Relaxed structures: amorphous Zr60Hf40 oxynitride with 22% N

A learned potential made each cell by melting and quenching, and DFT then relaxed it at 0 K.

A cell of the glass, with its volume free (Hf14N14O49Zr21), relaxed in r2SCAN+rVV10:
98
Lattice="10.6188 0 0 0 10.6188 0 0 0 10.6188" pbc="T T T"
Hf 7.479 5.659 0.189
O 2.087 5.054 0.277
Zr 10.399 9.958 0.311
Zr 5.644 2.992 0.704
O 5.537 6.71 0.706
N 0.517 2.948 1.041
O 8.179 10.031 1.046
O 9.692 5.417 1.051
O 4.193 9.705 1.123
O 4.254 4.512 1.17
O 8.142 7.227 1.349
Hf 2.522 3.27 1.45
O 0.677 7.789 1.427
Zr 6.629 8.507 1.417
Hf 2.658 8.395 1.465
N 6.744 4.449 1.829
O 2.65 1.258 2.022
O 10.475 0.128 2.151
O 8.564 2.169 2.263
Hf 10.003 3.716 2.522
Zr 9.922 6.977 2.629
N 5.389 2.058 2.742
O 3.347 7.044 2.663
Zr 5.032 5.635 2.776
Zr 4.36 0.17 2.903
O 6.41 9.921 3.001
O 2.289 9.516 3.116
Zr 8.568 0.078 3.17
O 6.255 7.259 3.208
N 3.172 4.027 3.338
O 0.451 5.355 3.285
Hf 7.185 3.188 3.396
O 8.975 8.592 3.365
Zr 1.23 0.788 3.556
N 0.441 2.696 3.967
N 8.645 4.379 4.319
O 0.584 7.815 4.254
O 5.789 4.436 4.388
O 3.19 1.088 4.544
Zr 4.414 2.832 4.484
O 4.338 9.438 4.506
O 10.286 10.617 4.643
O 7.938 1.584 4.691
Hf 1.666 4.428 4.66
Zr 2.653 7.853 4.689
Hf 6.075 8.466 4.814
O 4.459 6.862 5.048
O 7.871 9.587 5.212
Hf 9.843 8.73 5.352
Hf 9.604 2.851 5.618
O 5.444 1.42 5.806
Hf 7.71 5.501 5.891
N 2.042 6.11 5.881
O 3.386 3.703 6.027
Zr 3.841 0.135 6.446
N 9.332 6.862 6.367
O 6.619 7.271 6.357
O 2.682 8.955 6.435
Zr 7.233 0.509 6.47
N 0.736 3.654 6.455
Zr 4.065 5.636 6.664
O 5.649 9.634 6.653
O 1.837 0.946 6.784
O 9.292 1.26 6.869
O 5.965 4.706 6.927
N 8.643 4.125 7.07
Zr 0.158 5.497 7.179
O 0.056 9.209 7.271
Hf 2.411 2.87 7.666
Zr 0.181 0.521 7.926
O 3.88 1.481 8.124
N 7.825 9.556 8.069
O 7.002 1.605 8.24
Hf 5.995 8.249 8.238
Zr 7.027 3.633 8.263
O 4.333 6.942 8.252
Hf 8.993 7.91 8.286
O 3.147 4.639 8.412
O 0.907 6.965 8.428
Zr 2.268 8.552 8.458
O 4.093 9.579 8.614
O 0.965 2.276 8.879
N 7.478 6.739 8.994
O 10.454 4.823 9.14
N 9.554 0.785 9.742
O 5.725 4.465 9.729
Hf 7.494 0.156 9.752
N 1.681 10.064 9.817
Zr 3.758 0.486 9.991
Zr 10.048 2.917 10.027
O 9.934 8.186 10.021
O 8.056 3.649 10.096
Zr 3.943 5.639 10.05
O 6.272 9.098 10.11
O 2.688 7.411 10.258
Zr 0.608 6.274 10.367
O 5.804 1.084 10.534
O 3.639 2.477 10.545

A cell of the glass, with its volume free (Hf14N14O49Zr21), relaxed in r2SCAN+rVV10:
98
Lattice="10.6152 0 0 0 10.6152 0 0 0 10.6152" pbc="T T T"
Zr 6.63 1.165 0.115
Zr 1.474 4.533 0.078
O 2.561 8.983 0.081
Zr 3.004 1.615 0.245
O 0.083 3.065 0.153
N 5.094 8.234 0.437
O 4.595 0.413 0.545
Hf 3.351 7.09 0.472
O 1.289 0.588 0.656
O 8.228 2.375 0.93
O 10.54 7.742 1.24
O 3.118 5.353 1.313
Zr 8.261 9.231 1.435
O 5.684 2.762 1.539
O 8.672 4.997 1.467
Hf 1.207 9.319 1.532
O 5.906 5.756 1.65
O 2.583 3.042 1.783
O 0.736 5.114 1.928
O 9.917 10.374 1.862
N 6.654 10.45 2.02
Hf 4.834 9.392 2.171
Hf 4.497 4.277 2.273
O 2.822 8.067 2.403
O 10.187 2.249 2.741
Hf 9.887 6.304 2.675
O 8.12 7.41 2.732
Zr 8.448 3.343 2.779
O 3.905 0.343 3.05
Zr 5.66 1.526 3.229
Hf 1.174 3.47 3.203
O 1.249 9.732 3.509
Hf 6.44 6.543 3.615
O 5.434 8.318 3.717
Hf 10.457 0.533 3.834
O 4.63 5.568 3.838
O 9.93 4.497 3.898
N 7.549 1.939 4.04
N 4.375 3.015 4.036
O 7.273 4.656 3.987
O 1.572 1.676 4.073
O 0.324 7.09 4.292
Zr 2.193 8.065 4.515
O 9.119 9.534 4.516
O 1.767 4.432 4.893
Zr 3.268 1.022 5.017
O 5.489 0.753 5.202
O 3.492 9.535 5.281
Zr 7.674 0.194 5.464
O 9.68 1.247 5.529
Zr 3.869 4.546 5.494
Hf 7.027 3.379 5.623
O 8.894 6.398 5.707
O 6.392 7.015 5.663
N 3.352 6.835 5.786
Zr 10.498 4.997 5.879
Hf 9.786 8.213 6.047
Zr 4.859 8.305 6.199
O 1.053 8.869 6.198
O 1.805 0.845 6.495
O 8.685 4.04 6.583
N 3.968 2.388 6.696
N 5.764 4.603 6.714
O 6.321 9.747 6.774
N 7.384 1.717 6.884
O 0.463 3.409 7.149
O 0.577 6.455 7.109
O 8.903 9.854 7.077
Zr 7.372 6.097 7.246
Zr 5.502 1.123 7.444
Hf 9.531 2.071 7.358
O 3.085 4.714 7.504
Zr 2.483 6.662 7.718
Zr 2.26 2.485 7.826
O 8.917 7.499 7.924
Hf 1.608 10.018 7.896
N 3.386 8.562 7.959
O 6.305 7.582 8.315
O 0.259 1.039 8.631
Zr 7.722 9.21 8.642
Zr 4.944 4.212 8.654
N 3.07 0.62 8.893
O 0.351 8.942 9.074
O 6.046 10.46 9.1
O 5.674 2.372 9.212
O 8.727 2.375 9.17
N 7.091 5.014 9.228
Zr 4.237 9.575 9.537
O 10.209 5.247 9.638
O 4.459 5.974 9.624
N 2.916 3.322 9.685
Zr 10.111 7.281 9.666
O 1.784 6.486 9.819
Hf 8.695 4.08 10.228
N 8.309 10.508 10.303
Zr 6.435 6.638 10.418
N 8.166 7.837 10.403
Hf 9.984 1.188 10.584

A cell of the glass, with its volume free (Hf14N14O49Zr21), relaxed in r2SCAN+rVV10:
98
Lattice="10.8384 0 0 0 10.8384 0 0 0 10.8384" pbc="T T T"
O 2.87 0.944 0.081
O 0.405 2.776 0.132
N 6.14 8.396 0.135
O 3.889 6.261 0.154
O 4.086 3.647 0.294
O 6.786 5.799 0.438
O 2.681 8.762 0.485
Hf 7.887 4.216 0.717
Zr 9.746 9.308 0.7
O 0.392 7.691 0.806
Zr 6.685 10.225 0.932
Zr 1.256 1.479 1.328
O 1.405 5.438 1.33
O 5.438 0.997 1.514
N 0.424 10.42 1.605
Zr 5.365 7.036 1.666
O 9.017 7.513 1.762
Zr 3.028 4.352 1.898
O 9.579 4.499 1.984
N 8.458 10.006 2.226
Zr 10.553 6.307 2.283
O 7.343 3.358 2.446
O 4.752 5.068 2.524
Zr 1.983 8.985 2.513
N 2.643 2.422 2.581
O 6.091 8.873 2.633
O 3.796 7.726 2.807
O 6.807 6.362 3.05
O 10.804 1.958 3.102
Hf 4.33 1.216 3.413
O 1.062 7.357 3.419
Zr 7.912 8.158 3.438
N 3.298 10.255 3.517
Hf 9.142 3.191 3.56
Zr 9.86 10.814 3.558
Zr 6.174 4.528 3.85
O 2.363 4.671 3.946
N 0.788 9.791 4.148
O 9.592 6.669 4.233
Zr 4.82 8.882 4.341
O 8.475 1.439 4.422
O 5.605 2.589 4.358
O 5.734 0.007 4.464
Zr 1.487 2.84 4.481
O 10.553 4.049 4.784
O 8.011 4.314 4.823
N 9.11 9.274 4.809
N 3.081 1.649 5.129
Hf 0.101 8.123 5.11
N 6.599 7.962 5.299
Zr 2.185 10.641 5.367
O 5.071 5.003 5.535
O 3.973 7.337 5.537
Hf 6.735 1.376 5.611
Hf 2.976 5.477 5.671
O 0.545 1.216 5.851
Zr 9.391 5.4 5.916
O 1.432 6.754 6.079
O 3.819 9.649 6.256
O 2.205 3.786 6.506
Zr 8.012 8.957 6.509
Hf 5.738 6.554 6.745
O 9.679 7.447 6.845
O 1.036 9.307 6.806
O 5.011 1.226 6.924
O 7.61 5.633 6.954
N 7.092 10.687 7.012
Hf 3.319 2.212 7.163
O 7.52 2.481 7.295
Zr 2.808 7.985 7.276
O 9.81 4.395 7.611
Hf 0.146 0.578 7.732
N 3.771 6.198 7.733
N 9.397 10.177 7.839
Hf 5.272 10.257 7.834
O 6.396 8.168 8.016
O 2.256 0.782 8.066
Hf 7.793 4.105 8.378
Hf 10.451 8.501 8.426
O 10.02 2.005 8.686
O 4.322 3.066 8.701
Zr 7.944 0.809 8.782
O 6.094 5.45 8.814
O 3.711 9.179 8.751
O 1.423 7.66 8.903
Zr 0.076 3.872 9.364
Hf 4.103 4.954 9.362
O 1.842 4.945 9.508
N 5.913 0.296 9.578
O 0.485 10.104 9.559
Zr 7.128 7.238 9.782
O 9.08 7.937 9.77
Hf 2.447 10.153 9.939
O 9.167 4.731 9.996
N 7.132 2.881 10.119
Zr 5.212 2.028 10.518
O 8.376 10.591 10.535
Zr 1.946 6.829 10.682

A cell of the glass, with its volume free (Hf14N14O51Zr22), relaxed in r2SCAN+rVV10:
101
Lattice="10.7284 0 0 0 10.7284 0 0 0 10.7284" pbc="T T T"
O 2.75 1.826 0.317
Hf 2.151 10.625 0.306
Zr 5.425 4.499 0.4
Hf 3.729 7.437 0.384
N 9.282 4.328 0.695
O 4.156 0.01 0.838
N 9.847 7 0.864
O 8.903 9.881 1.044
O 9.303 1.649 1.127
O 6.605 0.048 1.24
Hf 2.403 3.442 1.527
Zr 8.214 6.045 1.546
O 6.841 7.673 1.493
O 4.518 3.069 1.557
O 4.108 5.794 1.57
Zr 10.562 8.728 1.637
O 0.937 2.144 2.06
O 0.871 4.795 2.13
N 4.213 8.402 2.184
N 1.496 10.165 2.209
O 1.574 7.496 2.271
Hf 10.003 3.337 2.356
O 6.342 4.973 2.412
Zr 8.084 0.743 2.52
Hf 5.128 10.208 2.519
Hf 5.347 6.823 3.047
O 5.942 1.652 3.388
O 8.417 2.579 3.442
O 9.298 5.293 3.374
O 2.985 3.479 3.516
Zr 5.073 3.633 3.589
O 10.05 7.972 3.564
Zr 2.609 8.819 3.584
Hf 0.843 0.781 3.724
Zr 0.613 6.24 3.656
N 9.601 0.101 3.812
O 3.787 10.656 3.975
O 6.512 9.969 4.103
O 7.045 7.135 4.24
O 0.154 2.664 4.389
O 4.434 5.547 4.419
O 4.552 8.073 4.697
O 2.069 7.289 4.775
O 1.077 9.795 4.963
O 6.701 4.339 5.123
Zr 9.895 9.193 5.141
Zr 5.336 0.894 5.196
O 1.188 4.951 5.192
Zr 8.288 5.74 5.182
Zr 9.044 2.28 5.412
Hf 2.276 3.213 5.452
O 1.862 1.275 5.621
N 4.415 2.712 5.57
Hf 6.307 8.467 5.732
Hf 3.65 6.681 6.015
N 9.87 6.84 6.036
O 9.321 4.127 6.156
N 7.077 1.819 6.353
O 8.142 9.347 6.434
O 9.835 0.777 6.558
O 5.65 10.256 6.716
Zr 5.916 3.608 6.755
O 7.351 6.868 6.807
Zr 1.044 0.163 7.117
Zr 0.225 5.296 7.073
O 4.559 5.204 7.253
N 4.962 7.819 7.308
O 10.724 9.101 7.349
N 1.976 3.675 7.483
N 2.097 6.524 7.49
O 2.549 9.526 7.497
Zr 7.584 0.335 7.744
Zr 9.039 7.892 7.821
O 7.029 4.517 8.239
Zr 6.12 6.509 8.533
Zr 4.516 9.607 8.467
Zr 1.469 8.127 8.659
O 3.731 0.863 8.838
O 10.003 4.457 8.843
Hf 2.984 5.151 8.776
O 10.495 6.86 8.801
O 8.626 1.728 9.048
Hf 2.285 2.402 9.121
O 8.755 9.803 9.099
N 0.858 0.9 9.165
O 7.677 7.584 9.278
N 6.221 10.693 9.306
O 4.368 3.334 9.453
Hf 8.265 3.691 9.7
O 4.565 5.93 9.833
O 5.317 8.276 9.998
O 2.948 9.056 9.958
Hf 9.787 0.458 10.183
O 2.045 6.709 10.167
N 1.859 4.143 10.3
Zr 5.068 1.468 10.409
Zr 0.134 5.451 10.545
O 0.447 9.455 10.486
O 7.123 5.427 10.552
Zr 7.187 9.146 10.614
O 6.64 2.798 10.678

A cell of the glass, with its volume free (Hf15N14O51Zr21), relaxed in r2SCAN+rVV10:
101
Lattice="10.8217 0 0 0 10.8217 0 0 0 10.8217" pbc="T T T"
O 10.137 1.897 0.51
N 9.515 4.924 0.502
Hf 5.418 6.542 0.55
O 7.808 9.415 0.699
Zr 8.559 0.557 0.85
O 1.78 2.661 0.844
Zr 5.947 2.798 0.859
Zr 5.718 10.232 0.917
O 9.879 7.863 1.11
Hf 2.714 9.016 1.087
Zr 0.291 6.17 1.189
O 4.569 1.3 1.389
N 6.562 4.932 1.388
Zr 2.897 4.297 1.483
O 1.278 10.473 1.499
O 7.791 2.419 1.621
N 5.898 8.175 1.699
Zr 7.949 7.634 2.015
Hf 8.399 4.194 2.139
Zr 0.429 1.591 2.163
O 4.075 5.988 2.262
N 1.52 7.836 2.38
O 6.849 0.166 2.505
N 9.668 0.307 2.598
Zr 10.769 9.259 2.637
N 4.049 9.866 2.621
O 4.399 3.383 2.693
N 1.286 5.133 2.76
O 10.082 3.139 2.939
O 9.12 5.868 3.328
Zr 4.044 1.035 3.4
O 8.813 8.77 3.445
O 2.084 1.591 3.528
Hf 5.337 4.972 3.576
Hf 5.323 8.631 3.646
O 6.603 6.822 3.73
O 7.095 3.955 3.841
Zr 8.176 0.028 4.097
Zr 2.27 6.655 4.077
Zr 10.649 4.547 4.214
O 0.368 10.182 4.526
O 6.331 9.873 4.765
O 5.287 1.767 4.873
O 4.079 7.745 4.992
O 8.45 1.811 5.103
N 3.721 5.172 5.065
Hf 7.941 6.351 5.243
O 3.293 0.019 5.275
O 0.555 2.93 5.341
O 1.526 8.071 5.361
Zr 1.379 0.962 5.499
O 1.072 5.555 5.51
Zr 6.858 2.991 5.67
O 9.223 4.733 5.805
O 6.355 5.138 5.835
O 8.604 9.863 5.931
O 9.6 7.316 5.957
Hf 10.499 9.139 6.232
O 6.579 7.54 6.398
Hf 3.071 9.044 6.36
Zr 2.281 4.163 6.492
Hf 4.758 6.271 6.533
O 2.726 2.18 6.58
O 10.589 0.786 6.702
Hf 4.534 1.183 6.788
Zr 9.808 2.638 6.846
Hf 6.774 9.529 6.85
O 5.289 3.139 7.037
O 6.656 0.87 7.065
O 4.77 9.99 7.137
O 1.531 9.98 7.191
O 7.915 3.227 7.403
Zr 10.352 5.908 7.44
O 3.744 7.695 7.707
N 0.326 3.942 7.939
N 3.415 5.15 7.932
O 1.041 6.991 8.024
O 10.066 9.062 8.189
N 8.948 6.492 8.741
O 7.351 9.443 8.742
O 4.437 1.702 8.821
Zr 7.387 1.661 8.787
O 9.431 1.876 8.866
Zr 4.871 3.967 8.868
Hf 2.59 6.816 9.181
Zr 0.662 10.191 9.193
N 1.52 1.263 9.409
O 5.771 5.769 9.413
Zr 0.304 2.809 9.818
O 6.814 3.433 9.756
Hf 8.729 8.518 9.756
Hf 7.923 5.307 9.971
O 1.62 8.657 10.078
Hf 3.29 1.445 10.429
O 9.845 10.218 10.385
N 6.707 0.942 10.591
N 4.1 3.578 10.726
O 3.848 10.307 10.657
O 1.77 5.53 10.765
O 7.469 7.077 10.813
O 3.724 7.464 10.791

A cell of the glass, with its volume free (Hf14N14O49Zr21), relaxed in r2SCAN+rVV10:
98
Lattice="10.7479 0 0 0 10.7479 0 0 0 10.7479" pbc="T T T"
Hf 6.968 2.216 0.078
O 9.058 5.704 0.127
Zr 1.684 5.746 0.339
O 9.363 8.458 0.284
Zr 0.766 8.859 0.337
O 5.325 6.682 0.409
Zr 7.183 9.31 0.566
O 6.298 4.202 0.875
O 3.443 3.861 1.246
O 2.553 9.549 1.288
Hf 9.509 0.875 1.361
N 8.63 2.73 1.408
O 0.66 4.13 1.458
N 0.548 7.069 1.542
N 5.373 9.735 1.696
O 2.252 1.722 1.843
Zr 4.76 5.395 1.82
Zr 9.241 6.767 1.927
O 0.049 10.046 1.862
O 6.133 1.806 2.093
O 2.938 6.434 2.099
O 7.713 8.021 2.283
O 7.973 10.586 2.436
Hf 4.223 2.379 2.558
O 8.464 5.183 2.885
Zr 4.244 8.452 2.871
Hf 7.553 3.467 3.025
Zr 1.649 10.667 2.985
O 10.669 1.515 3.145
Zr 1.117 3.203 3.211
O 5.455 4.026 3.295
O 3.747 0.453 3.375
O 5.157 6.631 3.399
Hf 5.982 0.1 3.509
Hf 1.318 7.021 3.463
O 2.298 8.777 3.706
O 10.035 7.682 3.832
O 0.871 5.095 3.932
Zr 8.45 9.172 3.901
O 3.053 3.132 4.051
N 5.308 8.973 4.508
O 8.331 2.455 4.564
N 5.345 1.808 4.694
O 1.553 0.618 4.886
O 10.041 10.019 5.009
N 7.369 10.527 5.089
O 0.6 3.02 5.283
Zr 5.796 7.018 5.344
Hf 3.331 1.367 5.367
Hf 5.024 3.911 5.388
Zr 10.225 1.349 5.51
O 6.746 5.104 5.517
O 1.053 6.975 5.537
O 7.843 7.889 5.482
Zr 0.426 4.975 6
Hf 6.989 1.563 6.101
O 4.266 5.681 6.065
Hf 10.268 8.255 6.081
O 3.508 2.955 6.63
O 9.433 4.313 6.567
Hf 6.921 9.404 6.858
O 3.486 0.347 7.065
O 8.797 1.578 7.078
O 1.124 8.915 7.096
N 5.951 3.131 7.163
O 1.868 5.196 7.346
O 5.552 7.923 7.296
O 0.307 0.824 7.4
Zr 7.681 4.42 7.365
O 10.356 6.772 7.498
N 6.24 0.386 7.622
N 8.831 9.186 7.819
Zr 3.768 4.725 8.07
Zr 1.7 7.169 8.089
Zr 1.882 10.472 8.227
Zr 4.671 1.63 8.267
O 8.081 6.049 8.372
Hf 9.346 0.278 8.636
O 5.58 5.568 8.704
Hf 9.202 7.531 9.137
Hf 4.825 7.559 9.241
N 2.987 8.844 9.25
O 3.652 3.259 9.356
N 3.091 6.191 9.447
N 7.944 3.54 9.494
O 0.179 10.036 9.531
N 2.725 0.88 9.719
O 0.937 4.207 9.808
O 0.559 7.15 9.764
O 5.598 9.331 9.878
O 7.287 7.618 10.011
Zr 6.992 5.534 10.191
O 5.272 1.284 10.257
N 8.17 0.407 10.483
Zr 2.066 2.576 10.618
Zr 9.766 3.722 10.609
O 10.729 1.826 10.654
Zr 3.99 10.248 10.696
